Relaxed structures from a DFT study of an adatom of Sb on free-standing monolayer 1T-PtSe2

They can include metastable forms and reference structures, such as a clean host or a free molecule. Learned potentials proposed many of the starting structures, and made any amorphous part.

A slab (Pt25SbSe50, charge +1), relaxed in HSE06:
76
Lattice="18.4601 0 0 -9.23 15.9869 0 0 0 19" pbc="T T F"
Se 16.443 1.165 7.48
Se 11.025 4.293 7.521
Se 9.204 1.073 7.553
Se 12.903 1.064 7.552
Se 7.322 4.26 7.602
Se 14.76 4.281 7.551
Se 1.849 7.446 7.624
Se -1.829 7.454 7.593
Se 5.523 7.47 7.616
Se 9.202 7.516 7.601
Se 12.903 7.48 7.552
Se -3.68 10.677 7.643
Se 0.015 10.65 7.614
Se 3.707 10.664 7.625
Se -1.856 13.837 7.644
Se 1.861 13.845 7.593
Se 5.439 1.031 7.717
Se 0.02 4.221 7.672
Se 3.649 4.211 7.696
Se 7.408 10.722 7.696
Se 11.057 10.762 7.717
Se 5.586 13.86 7.673
Se -5.53 13.851 7.83
Se 1.817 0.947 7.938
Se 9.319 13.94 7.938
Pt 12.874 3.225 8.816
Pt 11.061 0.013 8.86
Pt 14.698 0.05 8.908
Pt 9.206 3.208 8.858
Pt 16.536 3.234 8.907
Pt 0.001 6.386 8.928
Pt 3.691 6.39 8.936
Pt 7.372 6.402 8.903
Pt 11.055 6.41 8.858
Pt 14.749 6.402 8.859
Pt -5.53 9.583 8.917
Pt -1.829 9.577 8.914
Pt 1.857 9.586 8.919
Pt 5.542 9.596 8.936
Pt 0.022 12.782 8.914
Pt 3.7 12.794 8.929
Pt -1.834 15.985 8.917
Pt 18.233 0.132 9.048
Pt 5.526 3.19 8.976
Pt 9.231 9.606 8.976
Pt -3.642 12.761 9.019
Pt 1.854 3.178 9.057
Pt 7.405 12.793 9.057
Pt -7.314 12.764 9.192
Pt -5.481 15.94 9.192
Se 11.058 2.158 10.141
Se 12.891 5.332 10.141
Se 7.413 2.134 10.218
Se 14.672 2.188 10.172
Se 5.553 5.34 10.238
Se 9.229 5.33 10.175
Se -1.887 5.363 10.217
Se -3.691 8.499 10.191
Se 0.009 8.517 10.216
Se 3.701 8.521 10.221
Se 7.382 8.509 10.237
Se 11.089 8.501 10.217
Se 1.86 11.721 10.216
Se 0.025 14.934 10.191
Se 3.643 14.94 10.218
Se 1.847 5.36 10.266
Se -5.433 11.608 10.349
Se -1.776 11.683 10.252
Se 5.512 11.707 10.266
Se -3.539 14.888 10.35
Se 3.723 2.163 10.389
Se -0.073 2.314 10.398
Se 9.219 11.681 10.388
Se 7.191 14.893 10.399
Se -6.667 14.507 10.88
Sb -8.856 15.772 11.52

A slab (Pt25SbSe50, net moment 1 μB), relaxed in HSE06:
76
Lattice="18.4601 0 0 -9.23 15.9869 0 0 0 19" pbc="T T F"
Se 9.2 1.098 7.444
Se 12.875 1.089 7.412
Se 16.535 1.115 7.448
Se 11.014 4.302 7.436
Se 14.727 4.297 7.412
Se 12.882 7.475 7.444
Se 7.315 4.274 7.541
Se 1.86 7.447 7.538
Se -1.831 7.457 7.474
Se 9.189 7.519 7.54
Se 0.02 10.649 7.498
Se -3.687 10.675 7.526
Se 3.713 10.656 7.538
Se -1.856 13.847 7.526
Se 1.859 13.849 7.474
Se 5.445 1.059 7.627
Se 0.04 4.231 7.578
Se 3.645 4.215 7.643
Se 5.523 7.472 7.561
Se 7.405 10.726 7.641
Se 11.038 10.746 7.626
Se 5.588 13.842 7.577
Se -5.528 13.853 7.732
Se 1.805 0.944 7.925
Se 9.317 13.958 7.926
Pt 11.054 0.018 8.741
Pt 12.877 3.227 8.711
Pt 14.744 6.409 8.741
Pt 7.402 0.005 8.809
Pt 14.698 0.035 8.783
Pt 9.205 3.215 8.777
Pt 16.55 3.245 8.784
Pt -0.004 6.395 8.825
Pt 11.051 6.412 8.777
Pt -5.531 9.579 8.809
Pt -1.83 9.58 8.795
Pt 1.853 9.591 8.823
Pt 0.02 12.786 8.795
Pt 3.692 12.797 8.823
Pt 5.52 3.195 8.915
Pt 3.684 6.395 8.874
Pt 7.367 6.408 8.851
Pt 5.537 9.604 8.873
Pt 9.226 9.614 8.914
Pt -3.635 12.76 8.906
Pt 1.829 3.189 9.004
Pt 7.385 12.813 9.002
Pt 18.269 0.114 9.138
Pt -7.3 12.748 9.106
Pt -5.458 15.939 9.107
Se 11.063 2.148 10.037
Se 14.687 2.181 10.039
Se 12.903 5.336 10.038
Se 7.418 2.125 10.135
Se 9.233 5.33 10.108
Se -1.901 5.37 10.088
Se -3.685 8.504 10.077
Se -0.003 8.527 10.111
Se 11.101 8.505 10.134
Se -1.771 11.683 10.135
Se 1.846 11.73 10.11
Se 0.026 14.93 10.077
Se 3.632 14.952 10.087
Se 5.541 5.344 10.183
Se 1.824 5.381 10.193
Se 3.684 8.534 10.15
Se 7.376 8.521 10.182
Se -5.409 11.592 10.243
Se 5.484 11.721 10.192
Se -3.51 14.879 10.243
Se 3.716 2.151 10.323
Se -0.147 2.327 10.286
Se 9.227 11.697 10.322
Se 7.143 14.958 10.283
Se -6.58 14.459 10.785
Sb -8.658 15.673 11.588

A slab (Pt25SbSe50, charge -1), relaxed in HSE06:
76
Lattice="18.4601 0 0 -9.23 15.9869 0 0 0 19" pbc="T T F"
Se 12.849 1.1 7.382
Se 16.556 1.1 7.421
Se 11.02 4.296 7.446
Se 14.702 4.309 7.383
Se 9.213 1.095 7.451
Se -1.817 7.442 7.471
Se 1.88 7.435 7.543
Se 12.889 7.461 7.451
Se 0.037 10.637 7.493
Se 3.732 10.641 7.543
Se -3.676 10.658 7.522
Se -1.838 13.842 7.521
Se 1.877 13.84 7.471
Se 5.48 1.071 7.616
Se 0.067 4.214 7.577
Se 7.333 4.268 7.557
Se 5.54 7.459 7.582
Se 9.2 7.502 7.557
Se 11.043 10.706 7.616
Se 5.614 13.822 7.577
Se 3.662 4.205 7.657
Se 7.42 10.713 7.657
Se -5.508 13.838 7.714
Se 1.818 0.936 7.918
Se 9.328 13.944 7.918
Pt 11.069 0.008 8.74
Pt 12.887 3.218 8.708
Pt 14.758 6.397 8.74
Pt 14.719 0.022 8.752
Pt 9.219 3.204 8.792
Pt 16.571 3.229 8.752
Pt 0.011 6.379 8.821
Pt 11.065 6.401 8.792
Pt -5.519 9.57 8.813
Pt -1.816 9.568 8.789
Pt 1.868 9.58 8.825
Pt 0.036 12.776 8.789
Pt 3.711 12.788 8.821
Pt -1.817 15.981 8.813
Pt 5.534 3.185 8.928
Pt 3.697 6.382 8.888
Pt 7.379 6.398 8.874
Pt 5.551 9.595 8.888
Pt 9.239 9.602 8.928
Pt -3.62 12.748 8.895
Pt 1.841 3.169 9.013
Pt 7.406 12.808 9.014
Pt 18.275 0.107 9.137
Pt -7.281 12.738 9.082
Pt -5.441 15.924 9.082
Se 11.081 2.131 10.042
Se 14.708 2.166 10.007
Se 12.925 5.325 10.042
Se 7.429 2.107 10.146
Se -1.886 5.346 10.07
Se 9.248 5.319 10.126
Se -3.664 8.496 10.08
Se 0.009 8.515 10.108
Se 11.12 8.5 10.145
Se -1.755 11.672 10.127
Se 1.86 11.722 10.108
Se 0.041 14.912 10.08
Se 3.657 14.948 10.07
Se 5.548 5.331 10.204
Se 1.832 5.368 10.2
Se 3.692 8.526 10.162
Se 7.387 8.517 10.205
Se -5.393 11.592 10.234
Se 5.497 11.717 10.201
Se -3.505 14.862 10.235
Se 3.726 2.116 10.322
Se -0.141 2.296 10.279
Se 9.26 11.703 10.322
Se 7.17 14.961 10.279
Se -6.608 14.473 10.759
Sb -8.64 15.647 11.618

A slab (Pt25SbSe50, charge +2, net moment 1 μB), relaxed in rev-vdW-DF2:
76
Lattice="18.5935 0 0 -9.2967 16.1024 0 0 0 19" pbc="T T F"
Se 9.268 1.065 7.445
Se 13.012 1.065 7.446
Se 16.611 1.145 7.421
Se 11.124 4.313 7.404
Se 14.881 4.301 7.446
Se 13.009 7.543 7.445
Se 0.022 4.25 7.55
Se 7.387 4.285 7.467
Se -1.84 7.511 7.481
Se 1.856 7.503 7.506
Se 5.563 7.523 7.482
Se 9.279 7.562 7.467
Se 0.007 10.731 7.506
Se 3.726 10.744 7.506
Se -3.711 10.759 7.531
Se -1.876 13.937 7.531
Se 1.872 13.941 7.481
Se 5.628 13.958 7.55
Se 5.476 1.034 7.592
Se 3.679 4.249 7.558
Se 7.456 10.792 7.558
Se 11.139 10.844 7.592
Se -5.59 13.963 7.703
Se 1.822 0.977 7.766
Se 9.361 14.036 7.766
Pt 12.982 3.24 8.733
Pt 7.441 -0.002 8.829
Pt 11.151 0.011 8.769
Pt 14.839 0.047 8.821
Pt 9.279 3.225 8.759
Pt 16.675 3.228 8.821
Pt 0.002 6.43 8.836
Pt 3.721 6.437 8.829
Pt 7.431 6.445 8.789
Pt 14.862 6.44 8.77
Pt 11.143 6.454 8.759
Pt -1.848 9.65 8.828
Pt -5.575 9.659 8.829
Pt 1.867 9.657 8.827
Pt 5.582 9.661 8.829
Pt 0.016 12.878 8.828
Pt 3.729 12.885 8.836
Pt 1.881 3.203 8.945
Pt 5.571 3.216 8.863
Pt 9.297 9.67 8.863
Pt -3.685 12.863 8.923
Pt 7.463 12.872 8.945
Pt 18.413 0.104 8.951
Pt -7.401 12.871 9.076
Pt -5.55 16.076 9.076
Se 7.464 2.158 10.141
Se 11.145 2.174 10.076
Se 14.794 2.194 10.134
Se -1.893 5.379 10.146
Se 5.6 5.378 10.149
Se 9.298 5.367 10.091
Se 12.987 5.364 10.076
Se -3.724 8.555 10.124
Se 3.732 8.58 10.144
Se 7.439 8.564 10.149
Se 11.16 8.56 10.141
Se 1.874 11.809 10.15
Se 0.026 15.05 10.124
Se 3.692 15.053 10.146
Se 1.871 5.394 10.19
Se 0.007 8.575 10.15
Se -1.806 11.778 10.185
Se 5.561 11.785 10.19
Se 3.757 2.187 10.305
Se -5.507 11.718 10.27
Se 9.281 11.756 10.305
Se -3.605 15.012 10.27
Se -0.032 2.332 10.356
Se 7.261 14.964 10.355
Se -6.845 14.687 10.784
Sb -9.031 15.949 11.596

A slab (Pt25SbSe50, charge +1), relaxed in rev-vdW-DF2:
76
Lattice="18.5935 0 0 -9.2967 16.1024 0 0 0 19" pbc="T T F"
Se 16.577 1.158 7.436
Se 9.262 1.094 7.5
Se 12.955 1.093 7.473
Se 11.112 4.34 7.494
Se 14.89 4.29 7.542
Se 13.008 7.535 7.547
Se 1.858 13.941 7.537
Se 7.381 4.309 7.57
Se -1.835 7.488 7.575
Se 1.859 7.487 7.605
Se 5.567 7.525 7.593
Se 9.279 7.585 7.593
Se -3.709 10.747 7.619
Se 0.009 10.715 7.58
Se 3.729 10.728 7.583
Se -1.875 13.936 7.601
Se 5.611 13.947 7.601
Se 5.483 1.055 7.671
Se 0.034 4.225 7.675
Se 3.669 4.243 7.68
Se 7.47 10.798 7.67
Se 11.138 10.853 7.713
Se -5.568 13.959 7.799
Se 1.823 0.967 7.935
Se 9.384 14.074 7.93
Pt 11.126 0.014 8.824
Pt 14.777 0.04 8.848
Pt 9.275 3.239 8.843
Pt 12.969 3.246 8.803
Pt 7.449 0.004 8.893
Pt 16.671 3.211 8.91
Pt 0.006 6.416 8.94
Pt 3.722 6.437 8.939
Pt 14.868 6.425 8.867
Pt 7.431 6.458 8.906
Pt 11.142 6.463 8.87
Pt -1.843 9.636 8.91
Pt 1.867 9.65 8.91
Pt -5.568 9.655 8.929
Pt 5.583 9.67 8.928
Pt 0.016 12.871 8.893
Pt 3.716 12.883 8.893
Pt 5.574 3.221 8.968
Pt 9.3 9.692 8.993
Pt -3.668 12.854 9.009
Pt 7.449 12.905 9.032
Pt 18.333 0.146 9.053
Pt 1.881 3.198 9.094
Pt -7.372 12.886 9.2
Pt -5.509 16.07 9.178
Se 11.137 2.168 10.138
Se 7.473 2.15 10.221
Se 14.771 2.168 10.176
Se 9.299 5.37 10.199
Se 12.99 5.36 10.173
Se -3.713 8.547 10.215
Se 0.009 8.572 10.238
Se 3.729 8.589 10.24
Se 1.869 11.807 10.218
Se 0.022 15.04 10.19
Se 3.654 15.048 10.193
Se -1.889 5.364 10.251
Se 1.874 5.407 10.309
Se 5.6 5.383 10.261
Se 7.433 8.583 10.266
Se 11.171 8.571 10.257
Se -1.789 11.764 10.262
Se 5.545 11.808 10.262
Se 3.78 2.176 10.419
Se -5.471 11.707 10.374
Se 9.273 11.8 10.417
Se -3.553 14.997 10.359
Se 7.177 15.037 10.36
Se -0.016 2.361 10.534
Se -6.692 14.657 10.89
Sb -8.916 15.92 11.564

A slab (Pt25SbSe50, net moment 1 μB), relaxed in rev-vdW-DF2:
76
Lattice="18.5935 0 0 -9.2967 16.1024 0 0 0 19" pbc="T T F"
Se 9.28 1.094 7.433
Se 12.976 1.09 7.397
Se 16.667 1.113 7.422
Se 11.108 4.322 7.425
Se 14.841 4.32 7.397
Se 12.989 7.519 7.433
Se 7.384 4.293 7.525
Se -1.832 7.499 7.462
Se 1.886 7.49 7.522
Se 5.578 7.515 7.544
Se 9.271 7.561 7.525
Se -3.7 10.739 7.514
Se 0.033 10.716 7.487
Se 3.753 10.724 7.522
Se -1.854 13.937 7.514
Se 1.887 13.939 7.462
Se 5.5 1.056 7.61
Se 0.051 4.248 7.56
Se 3.688 4.235 7.621
Se 7.473 10.791 7.622
Se 11.132 10.812 7.611
Se 5.644 13.934 7.56
Se -5.551 13.939 7.713
Se 1.83 0.938 7.895
Se 9.399 14.047 7.896
Pt 12.982 3.24 8.723
Pt 11.149 0.008 8.752
Pt 14.82 0.027 8.787
Pt 9.285 3.227 8.788
Pt 16.683 3.255 8.788
Pt 0.01 6.427 8.832
Pt 11.145 6.448 8.789
Pt 14.864 6.443 8.752
Pt -5.559 9.639 8.82
Pt -1.83 9.638 8.807
Pt 1.881 9.649 8.832
Pt 0.036 12.868 8.806
Pt 3.735 12.88 8.832
Pt -1.83 16.098 8.819
Pt 5.573 3.206 8.921
Pt 3.725 6.429 8.878
Pt 7.434 6.443 8.858
Pt 5.592 9.662 8.878
Pt 9.306 9.673 8.922
Pt -3.648 12.841 8.915
Pt 1.86 3.197 9.003
Pt 7.458 12.893 9.005
Pt 18.409 0.106 9.116
Pt -7.342 12.834 9.107
Pt -5.49 16.044 9.106
Se 11.156 2.154 10.074
Se 14.808 2.185 10.071
Se -1.899 5.392 10.119
Se 9.311 5.359 10.141
Se 13.009 5.364 10.074
Se -3.698 8.553 10.112
Se 0.012 8.575 10.143
Se 1.877 11.804 10.143
Se 0.041 15.029 10.112
Se 3.677 15.051 10.119
Se 7.481 2.13 10.167
Se 1.853 5.403 10.219
Se 5.594 5.37 10.212
Se 3.726 8.583 10.18
Se 7.443 8.572 10.213
Se 11.193 8.558 10.168
Se -1.769 11.757 10.169
Se 5.544 11.796 10.22
Se 3.753 2.152 10.349
Se -0.122 2.332 10.317
Se -5.433 11.67 10.279
Se -3.527 14.973 10.279
Se 7.215 15.042 10.319
Se 9.309 11.776 10.351
Se -6.628 14.563 10.813
Sb -8.753 15.787 11.603

A slab (Pt25SbSe50, charge -1), relaxed in rev-vdW-DF2:
76
Lattice="18.5935 0 0 -9.2967 16.1024 0 0 0 19" pbc="T T F"
Se 3.752 4.29 7.392
Se 7.438 4.26 7.402
Se 11.124 4.29 7.393
Se -1.86 7.545 7.444
Se 1.861 7.545 7.428
Se 5.588 7.498 7.379
Se 9.287 7.499 7.379
Se 13.013 7.545 7.429
Se 5.571 1.031 7.502
Se 9.304 1.031 7.503
Se 1.904 1.054 7.505
Se 12.97 1.054 7.506
Se -0.015 4.29 7.473
Se 14.89 4.29 7.474
Se -3.726 10.767 7.502
Se 0.007 10.767 7.502
Se -1.859 13.957 7.535
Se 3.731 10.806 7.573
Se 7.438 10.811 7.572
Se 11.144 10.806 7.574
Se -5.649 13.95 7.626
Se 1.93 13.95 7.627
Se 16.734 1.04 7.745
Se 5.728 13.967 7.996
Se 9.147 13.967 7.996
Pt 3.726 6.439 8.722
Pt 7.437 6.417 8.714
Pt 11.149 6.439 8.723
Pt 5.584 3.215 8.758
Pt 9.291 3.215 8.759
Pt 1.887 3.253 8.767
Pt 12.988 3.253 8.769
Pt -3.723 6.465 8.763
Pt 0.004 6.465 8.762
Pt 5.564 9.616 8.807
Pt 9.31 9.616 8.808
Pt -5.577 9.668 8.817
Pt -1.86 9.675 8.803
Pt 1.858 9.668 8.816
Pt -1.859 16.099 8.847
Pt 3.719 0.002 8.901
Pt 11.156 0.001 8.902
Pt -1.859 3.279 8.882
Pt -3.723 12.886 8.869
Pt 0.004 12.886 8.869
Pt 3.731 12.874 9.042
Pt 11.144 12.875 9.042
Pt 0.027 0.09 9.106
Pt 14.849 0.089 9.106
Pt 7.437 12.656 9.312
Se 3.73 2.201 10.124
Se 7.437 2.169 10.119
Se 11.145 2.201 10.125
Se 1.879 5.404 10.073
Se 5.579 5.371 10.05
Se 9.295 5.371 10.051
Se 12.996 5.404 10.074
Se -1.859 5.457 10.121
Se 3.707 8.533 10.102
Se 7.437 8.516 10.082
Se 11.167 8.533 10.103
Se -3.716 8.584 10.112
Se -0.003 8.584 10.111
Se 0.078 2.344 10.233
Se 14.797 2.343 10.233
Se -5.524 11.764 10.223
Se -1.859 11.799 10.164
Se 1.805 11.763 10.222
Se -3.702 15.029 10.21
Se -0.017 15.029 10.21
Se -7.381 15.069 10.342
Se 3.663 15.069 10.342
Se 5.45 11.566 10.375
Se 9.424 11.567 10.375
Sb 7.438 16.051 10.974
Se 7.436 13.632 11.621
